Relaxed structures: CuGa2 with Pt on 1 of 7 Cu sites

The cell and atoms relaxed within their starting symmetry. The learned potential PET-MAD chose the sites of any additives.

The crystal (Cu6Ga14Pt), relaxed in r2SCAN:
{"group": "P-1", "cell": {"a": 6.356, "b": 6.998, "c": 8.062, "alpha": 72.63, "beta": 71.73, "gamma": 79.48}, "sites": [["Cu", "2i", 0.1469, 0.2066, 0.2922], ["Cu", "2i", 0.2872, 0.9309, 0.5682], ["Cu", "2i", 0.4258, 0.648, 0.8513], ["Ga", "2i", 0.0602, 0.8833, 0.901], ["Ga", "2i", 0.0808, 0.8367, 0.3775], ["Ga", "2i", 0.2139, 0.5863, 0.194], ["Ga", "2i", 0.2215, 0.5582, 0.6579], ["Ga", "2i", 0.3505, 0.3049, 0.4791], ["Ga", "2i", 0.3754, 0.2666, 0.9526], ["Ga", "2i", 0.4857, 0.0196, 0.7662], ["Pt", "1c", 0, 0.5, 0]]}
